Relaxed structures from a DFT study of an adatom of Cu on free-standing monolayer 2H-MoTe2

They can include metastable forms and reference structures, such as a clean host or a free molecule. Learned potentials proposed many of the starting structures, and made any amorphous part.

A slab (CuMo36Te72, net moment 1 μB), relaxed in rev-vdW-DF2:
109
Lattice="21.2289 0 0 -10.6145 18.3848 0 0 0 20" pbc="T T F"
Te 3.536 2.042 7.518
Te 7.071 2.043 7.501
Te 10.613 2.041 7.488
Te 14.156 2.043 7.501
Te 17.692 2.042 7.518
Te -1.768 5.096 7.519
Te 1.768 5.097 7.518
Te 5.304 5.104 7.5
Te 8.844 5.106 7.486
Te 12.384 5.106 7.486
Te 15.924 5.103 7.501
Te -3.536 8.171 7.494
Te -0.001 8.165 7.503
Te 3.536 8.171 7.493
Te 7.075 8.172 7.488
Te 10.615 8.172 7.486
Te 14.154 8.171 7.489
Te -5.307 11.237 7.494
Te -1.77 11.236 7.497
Te 1.769 11.236 7.496
Te 5.306 11.237 7.493
Te 8.848 11.238 7.501
Te 12.381 11.238 7.501
Te -7.087 14.305 7.519
Te -3.546 14.304 7.503
Te -0.001 14.3 7.496
Te 3.544 14.303 7.503
Te 7.085 14.305 7.518
Te 10.614 14.3 7.518
Te -5.319 17.369 7.519
Te -1.772 17.362 7.494
Te 1.77 17.362 7.493
Te 5.317 17.369 7.518
Te 0 2.022 7.577
Te -8.865 17.374 7.578
Te 8.863 17.374 7.577
Mo 3.56 0.028 9.346
Mo 7.085 0 9.312
Mo 10.614 0 9.301
Mo 14.142 0 9.311
Mo 17.667 0.028 9.345
Mo 1.804 3.073 9.345
Mo 5.308 3.066 9.32
Mo 8.848 3.067 9.299
Mo 12.379 3.067 9.299
Mo 15.919 3.065 9.32
Mo 19.424 3.071 9.345
Mo -3.543 6.137 9.311
Mo 0 6.129 9.324
Mo 3.542 6.138 9.311
Mo 7.08 6.13 9.299
Mo 10.614 6.128 9.294
Mo 14.149 6.129 9.3
Mo -5.307 9.193 9.301
Mo -1.77 9.193 9.307
Mo 1.769 9.194 9.307
Mo 5.307 9.193 9.301
Mo 8.846 9.187 9.299
Mo 12.383 9.188 9.3
Mo -7.072 12.248 9.312
Mo 7.071 12.248 9.311
Mo -3.539 12.257 9.308
Mo 0 12.258 9.306
Mo 3.538 12.256 9.307
Mo 10.614 12.254 9.32
Mo -5.309 15.321 9.325
Mo -1.769 15.321 9.308
Mo 1.768 15.322 9.307
Mo 5.307 15.321 9.324
Mo 8.857 15.286 9.345
Mo 12.37 15.286 9.346
Mo -0.002 0 9.409
Te 7.089 2.047 11.118
Te 10.614 2.045 11.11
Te 14.138 2.047 11.118
Te -1.785 5.135 11.135
Te 1.784 5.137 11.136
Te 5.317 5.118 11.118
Te 8.849 5.109 11.108
Te 12.379 5.109 11.108
Te 15.911 5.117 11.118
Te -3.542 8.18 11.118
Te 0 8.181 11.123
Te 3.542 8.18 11.118
Te 7.077 8.17 11.11
Te 10.614 8.166 11.108
Te 14.151 8.17 11.11
Te -5.302 11.227 11.118
Te -1.768 11.237 11.116
Te 1.768 11.237 11.116
Te 5.302 11.227 11.118
Te 8.842 11.22 11.118
Te 12.387 11.22 11.118
Te -7.061 14.272 11.136
Te -3.531 14.295 11.124
Te 0 14.299 11.116
Te 3.53 14.295 11.123
Te 7.06 14.271 11.136
Te -5.277 17.363 11.136
Te -1.761 17.363 11.118
Te 1.759 17.363 11.118
Te 5.274 17.363 11.136
Te 0 2.144 11.185
Te 3.567 2.061 11.164
Te 17.66 2.06 11.164
Te 10.614 14.264 11.165
Te -8.761 17.314 11.186
Te 8.758 17.313 11.185
Cu -0.003 0.002 12.514

A slab (CuMo36Te72, charge -1), relaxed in r2SCAN+rVV10:
109
Lattice="21.2375 0 0 -10.6187 18.3922 0 0 0 20" pbc="T T F"
Te 10.616 2.044 7.639
Te 3.55 2.108 7.615
Te 5.311 5.128 7.648
Te 8.849 5.113 7.633
Te 12.391 5.108 7.636
Te -3.539 8.173 7.638
Te -0.001 8.172 7.645
Te 3.534 8.186 7.631
Te 7.072 8.179 7.631
Te 10.615 8.172 7.633
Te 14.157 8.177 7.639
Te -5.31 11.245 7.641
Te -1.77 11.238 7.64
Te 1.767 11.242 7.635
Te 5.297 11.239 7.631
Te 8.833 11.229 7.648
Te -3.524 14.296 7.623
Te 0.002 14.306 7.64
Te 3.541 14.308 7.645
Te 10.569 14.265 7.615
Te -1.775 17.369 7.641
Te 1.771 17.37 7.637
Te 0.025 2.019 7.745
Te 14.169 2.043 7.653
Te 17.716 2.034 7.675
Te 7.067 2.057 7.654
Te -1.766 5.096 7.666
Te 1.772 5.119 7.665
Te 15.935 5.1 7.653
Te 12.371 11.244 7.654
Te -7.091 14.317 7.693
Te 7.072 14.299 7.666
Te -5.326 17.375 7.693
Te 5.322 17.374 7.665
Te 8.882 17.361 7.745
Te -8.816 17.352 7.792
Mo 7.103 0.014 9.441
Mo 8.851 3.078 9.431
Mo 12.388 3.067 9.432
Mo -3.54 6.142 9.442
Mo 7.087 6.147 9.43
Mo 10.619 6.13 9.427
Mo 14.157 6.131 9.432
Mo 3.546 6.167 9.44
Mo -5.305 9.196 9.43
Mo -1.77 9.196 9.433
Mo 1.769 9.203 9.432
Mo 5.301 9.201 9.428
Mo 8.839 9.182 9.43
Mo 12.378 9.188 9.431
Mo 7.051 12.239 9.44
Mo 14.158 12.234 9.441
Mo -3.529 12.268 9.435
Mo 0.004 12.259 9.43
Mo 3.533 12.259 9.432
Mo -1.77 15.315 9.435
Mo 1.77 15.327 9.433
Mo 0.002 18.389 9.43
Mo 3.53 18.387 9.442
Mo 0 0 9.549
Mo 17.669 0.018 9.485
Mo 3.61 0.193 9.483
Mo 1.85 3.102 9.479
Mo 5.294 3.097 9.454
Mo 15.937 3.06 9.456
Mo 19.439 3.081 9.485
Mo -0.004 6.143 9.454
Mo 10.584 12.259 9.455
Mo 8.858 15.239 9.479
Mo 12.257 15.17 9.483
Mo -5.238 15.285 9.457
Mo 5.297 15.324 9.454
Te 10.615 2.044 11.221
Te 14.147 2.044 11.232
Te 7.087 2.059 11.228
Te 5.322 5.147 11.232
Te 8.852 5.116 11.224
Te 12.386 5.11 11.223
Te 15.922 5.119 11.232
Te 1.79 5.165 11.248
Te -3.543 8.186 11.23
Te 0 8.193 11.234
Te 3.539 8.198 11.233
Te 7.071 8.179 11.227
Te 10.614 8.168 11.224
Te 14.157 8.177 11.221
Te -5.303 11.235 11.228
Te -1.766 11.239 11.225
Te 1.765 11.243 11.228
Te 5.289 11.229 11.233
Te 8.823 11.21 11.232
Te 12.379 11.225 11.228
Te -7.062 14.273 11.228
Te 0.003 14.302 11.225
Te 3.523 14.297 11.234
Te 7.041 14.26 11.248
Te -8.685 17.276 11.235
Te -5.273 17.372 11.227
Te -1.762 17.368 11.228
Te 1.758 17.368 11.23
Te 3.581 2.132 11.337
Te 17.681 2.053 11.281
Te 0.025 2.177 11.302
Te -1.783 5.146 11.253
Te 10.563 14.225 11.337
Te -3.504 14.285 11.262
Te 8.745 17.282 11.301
Te 5.27 17.364 11.253
Cu -10.564 18.36 12.385

A slab (CuMo36Te72, charge -1), relaxed in rev-vdW-DF2:
109
Lattice="21.2289 0 0 -10.6145 18.3848 0 0 0 20" pbc="T T F"
Te 7.075 2.039 7.339
Te 10.616 2.038 7.337
Te 14.157 2.04 7.34
Te 5.305 5.105 7.338
Te 8.846 5.105 7.334
Te 12.387 5.105 7.335
Te 15.927 5.104 7.34
Te -3.533 8.169 7.342
Te 0.001 8.166 7.342
Te 3.536 8.17 7.341
Te 7.075 8.172 7.336
Te 10.616 8.172 7.335
Te 14.157 8.172 7.337
Te -5.305 11.238 7.342
Te -1.768 11.235 7.344
Te 1.77 11.235 7.343
Te 5.307 11.238 7.341
Te 8.846 11.238 7.338
Te 12.386 11.238 7.339
Te -3.541 14.301 7.343
Te 0.001 14.298 7.344
Te 3.543 14.301 7.342
Te -1.77 17.36 7.342
Te 1.773 17.36 7.342
Te 0.002 2.019 7.366
Te 3.537 2.041 7.353
Te 17.696 2.04 7.353
Te -1.763 5.09 7.358
Te 1.766 5.092 7.356
Te -7.086 14.31 7.358
Te 7.088 14.31 7.356
Te 10.616 14.301 7.353
Te -8.864 17.374 7.367
Te -5.322 17.366 7.358
Te 5.324 17.367 7.358
Te 8.866 17.374 7.366
Mo 8.848 3.063 9.145
Mo 12.384 3.063 9.145
Mo 7.078 6.128 9.144
Mo 10.616 6.127 9.142
Mo 14.154 6.128 9.145
Mo -5.304 9.192 9.148
Mo 5.307 9.193 9.147
Mo 8.846 9.191 9.144
Mo 12.385 9.191 9.145
Mo 0.001 18.382 9.148
Mo 0.001 -0.001 9.199
Mo 3.533 0.014 9.166
Mo 7.081 0.001 9.152
Mo 14.15 0 9.152
Mo 17.699 0.015 9.167
Mo 19.452 3.049 9.167
Mo 1.781 3.053 9.165
Mo 5.317 3.069 9.15
Mo 15.916 3.067 9.152
Mo -3.54 6.13 9.153
Mo 0.002 6.133 9.16
Mo 3.543 6.131 9.151
Mo -1.765 9.192 9.152
Mo 1.767 9.192 9.152
Mo 10.615 12.246 9.15
Mo -7.074 12.252 9.152
Mo -3.535 12.258 9.153
Mo 0.001 12.256 9.152
Mo 3.537 12.259 9.152
Mo 7.076 12.252 9.151
Mo -5.303 15.318 9.161
Mo -1.769 15.317 9.153
Mo 1.771 15.317 9.152
Mo 5.304 15.317 9.16
Mo 8.861 15.317 9.165
Mo 12.369 15.319 9.167
Te 7.081 2.045 10.959
Te 10.615 2.043 10.955
Te 14.15 2.045 10.96
Te 0.005 2.06 11.035
Te 3.558 2.054 10.987
Te 17.675 2.052 10.989
Te -1.77 5.109 10.965
Te 1.774 5.11 10.964
Te 5.313 5.108 10.959
Te 8.848 5.107 10.952
Te 12.383 5.107 10.953
Te 15.919 5.108 10.96
Te -3.537 8.172 10.96
Te 0.001 8.174 10.969
Te 3.54 8.172 10.958
Te 7.079 8.17 10.954
Te 10.616 8.169 10.952
Te 14.153 8.17 10.955
Te -5.305 11.234 10.959
Te -1.767 11.235 10.962
Te 1.77 11.235 10.961
Te 5.307 11.234 10.958
Te 8.847 11.229 10.959
Te 12.384 11.23 10.959
Te -7.075 14.295 10.965
Te -3.534 14.297 10.969
Te 0.001 14.298 10.962
Te 3.536 14.297 10.969
Te 7.076 14.294 10.964
Te 10.615 14.276 10.987
Te -8.831 17.355 11.037
Te -5.303 17.364 10.965
Te -1.767 17.362 10.959
Te 1.769 17.362 10.96
Te 5.305 17.364 10.965
Te 8.833 17.351 11.035
Cu 21.224 0.002 12.666

A slab (CuMo36Te72, charge -2, net moment 1 μB), relaxed in rev-vdW-DF2:
109
Lattice="21.2289 0 0 -10.6145 18.3848 0 0 0 20" pbc="T T F"
Te 3.538 2.043 7.346
Te 7.075 2.041 7.335
Te 10.617 2.041 7.332
Te 14.159 2.041 7.336
Te 17.696 2.043 7.345
Te 5.305 5.106 7.336
Te 8.846 5.107 7.331
Te 12.387 5.107 7.33
Te 15.928 5.106 7.336
Te -3.532 8.171 7.338
Te 0.002 8.167 7.339
Te 3.537 8.171 7.338
Te 7.076 8.174 7.332
Te 10.617 8.174 7.331
Te 14.158 8.174 7.333
Te -5.304 11.24 7.338
Te -1.767 11.236 7.342
Te 1.771 11.236 7.341
Te 5.309 11.24 7.338
Te 8.848 11.241 7.337
Te 12.386 11.241 7.336
Te -3.541 14.303 7.339
Te 0.002 14.3 7.341
Te 3.545 14.303 7.339
Te 10.617 14.303 7.345
Te -1.769 17.362 7.338
Te 1.774 17.362 7.338
Te 0.003 2.02 7.367
Te -1.762 5.091 7.354
Te 1.766 5.092 7.353
Te -7.087 14.313 7.355
Te 7.09 14.313 7.353
Te -8.864 17.377 7.366
Te -5.322 17.369 7.353
Te 5.326 17.368 7.353
Te 8.868 17.376 7.368
Mo 7.081 0.002 9.145
Mo 10.617 0.001 9.141
Mo 14.152 0.001 9.145
Mo 5.314 3.068 9.144
Mo 8.849 3.065 9.137
Mo 12.384 3.065 9.137
Mo 15.921 3.068 9.145
Mo -3.537 6.132 9.146
Mo 3.541 6.131 9.145
Mo 7.079 6.131 9.137
Mo 10.617 6.13 9.135
Mo 14.154 6.131 9.138
Mo -5.304 9.194 9.141
Mo -1.763 9.192 9.146
Mo 1.767 9.192 9.146
Mo 5.31 9.194 9.141
Mo 8.846 9.192 9.138
Mo 12.387 9.192 9.138
Mo -7.073 12.255 9.146
Mo -3.536 12.262 9.146
Mo 0.002 12.258 9.146
Mo 3.54 12.262 9.146
Mo 7.077 12.255 9.145
Mo 10.617 12.254 9.145
Mo -1.77 15.319 9.146
Mo 1.774 15.319 9.146
Mo 0.003 0.001 9.198
Mo 3.534 0.021 9.159
Mo 17.698 0.022 9.159
Mo 19.448 3.048 9.161
Mo 1.786 3.051 9.16
Mo 0.003 6.133 9.155
Mo -5.301 15.321 9.154
Mo 5.306 15.32 9.154
Mo 8.868 15.316 9.16
Mo 12.364 15.319 9.161
Te 7.082 2.047 10.949
Te 10.617 2.045 10.945
Te 14.152 2.047 10.948
Te 5.314 5.109 10.949
Te 8.849 5.109 10.942
Te 12.384 5.109 10.943
Te 15.92 5.109 10.949
Te 3.541 8.173 10.95
Te 7.08 8.172 10.946
Te 10.617 8.171 10.943
Te 14.154 8.172 10.946
Te 8.848 11.232 10.949
Te 12.385 11.232 10.949
Te -1.766 17.365 10.949
Te 1.77 17.365 10.95
Te 0.003 2.061 11.028
Te 3.56 2.055 10.982
Te 17.674 2.055 10.983
Te -1.77 5.109 10.956
Te 1.775 5.109 10.956
Te -3.536 8.173 10.95
Te 0.002 8.175 10.96
Te -5.305 11.236 10.95
Te -1.767 11.236 10.951
Te 1.771 11.236 10.952
Te 5.309 11.235 10.95
Te -7.075 14.298 10.955
Te -3.534 14.3 10.96
Te 0.002 14.301 10.951
Te 3.538 14.299 10.96
Te 7.078 14.297 10.956
Te 10.617 14.279 10.983
Te -8.826 17.356 11.028
Te -5.302 17.367 10.955
Te 5.306 17.367 10.956
Te 8.829 17.354 11.026
Cu 10.612 18.381 12.67
